Relaxed crystal structures

K3Ni2SbO6 (C2/m), relaxed in r2SCAN+U:
{"group": "C2/m", "cell": {"a": 5.434, "b": 9.419, "c": 6.26, "beta": 106.62}, "sites": [["Sb", "2a", 0, 0, 0], ["Ni", "4g", 0, 0.3336, 0], ["K", "2d", 0, 0.5, 0.5], ["K", "4h", 0, 0.1758, 0.5], ["O", "4i", 0.7442, 0, 0.18], ["O", "8j", 0.2174, 0.1581, 0.1763]]}

NiIn2O4 (P4122), relaxed in r2SCAN+U:
{"group": "P4_122", "cell": {"a": 6.263, "c": 8.871}, "sites": [["In", "4a", 0, 0.2629, 0], ["Ni", "4b", 0.5, 0.2615, 0], ["In", "4c", 0.2526, 0.2526, 0.375], ["O", "8d", 0.9755, 0.7447, 0.2553], ["O", "8d", 0.5142, 0.2578, 0.2347]]}

NiIn2O4 (P4122), relaxed in r2SCANh:
{"group": "P4_122", "cell": {"a": 6.237, "c": 8.842}, "sites": [["In", "4a", 0, 0.2629, 0], ["Ni", "4b", 0.5, 0.2615, 0], ["In", "4c", 0.2527, 0.2527, 0.375], ["O", "8d", 0.9757, 0.7447, 0.2554], ["O", "8d", 0.5142, 0.258, 0.2346]]}

Ag2NiSnO4 (P2/m), relaxed in r2SCAN+U:
{"group": "P2/m", "cell": {"a": 5.347, "b": 3.151, "c": 6.555, "beta": 106.78}, "sites": [["Ni", "1a", 0, 0, 0], ["Sn", "1e", 0.5, 0.5, 0], ["Ag", "1f", 0, 0.5, 0.5], ["Ag", "1g", 0.5, 0, 0.5], ["O", "2m", 0.395, 0, 0.168], ["O", "2n", 0.8866, 0.5, 0.1651]]}

Li2NiHfO4 (P2/m), relaxed in r2SCAN+U:
{"group": "P2/m", "cell": {"a": 5.151, "b": 3.102, "c": 5.18, "beta": 108.26}, "sites": [["Ni", "1a", 0, 0, 0], ["Hf", "1e", 0.5, 0.5, 0], ["Li", "1f", 0, 0.5, 0.5], ["Li", "1g", 0.5, 0, 0.5], ["O", "2m", 0.73, 0, 0.2358], ["O", "2n", 0.2402, 0.5, 0.2327]]}

Na2NiHfO4 (P2/m), relaxed in r2SCAN+U:
{"group": "P2/m", "cell": {"a": 5.322, "b": 3.15, "c": 5.708, "beta": 108.62}, "sites": [["Ni", "1a", 0, 0, 0], ["Hf", "1e", 0.5, 0.5, 0], ["Na", "1f", 0, 0.5, 0.5], ["Na", "1g", 0.5, 0, 0.5], ["O", "2m", 0.7256, 0, 0.2111], ["O", "2n", 0.2408, 0.5, 0.2047]]}

Na2NiHfO4 (P2/m), relaxed in r2SCAN:
{"group": "P2/m", "cell": {"a": 5.292, "b": 3.148, "c": 5.712, "beta": 108.59}, "sites": [["Ni", "1a", 0, 0, 0], ["Hf", "1e", 0.5, 0.5, 0], ["Na", "1f", 0, 0.5, 0.5], ["Na", "1g", 0.5, 0, 0.5], ["O", "2m", 0.7262, 0, 0.2113], ["O", "2n", 0.2396, 0.5, 0.205]]}

Na2NiHfO4 (C2/c), relaxed in r2SCAN+U:
{"group": "C2/c", "cell": {"a": 11.416, "b": 6.21, "c": 5.378, "beta": 108.34}, "sites": [["Hf", "4e", 0, 0.1444, 0.25], ["Ni", "4e", 0, 0.6237, 0.25], ["Na", "8f", 0.2472, 0.3761, 0.2361], ["O", "8f", 0.1034, 0.1154, 0.9911], ["O", "8f", 0.1056, 0.626, 0.9859]]}

K3Ni2SbO6 (P63/mcm), relaxed in r2SCAN+U:
{"group": "P6_3/mcm", "cell": {"a": 5.434, "c": 11.975}, "sites": [["Sb", "2b", 0, 0, 0], ["Ni", "4d", "1/3", "2/3", 0], ["K", "6g", 0.65, 0, 0.25], ["O", "12k", 0.3159, 0, 0.089]]}

K3Ni2SbO6 (P6322), relaxed in r2SCAN+U:
{"group": "P6_322", "cell": {"a": 5.43, "c": 12.015}, "sites": [["Sb", "2c", "1/3", "2/3", 0.25], ["Ni", "2b", 0, 0, 0.25], ["Ni", "2d", "1/3", "2/3", 0.75], ["K", "6g", 0.6742, 0, 0], ["O", "12i", 0.6495, 0.666, 0.1613]]}
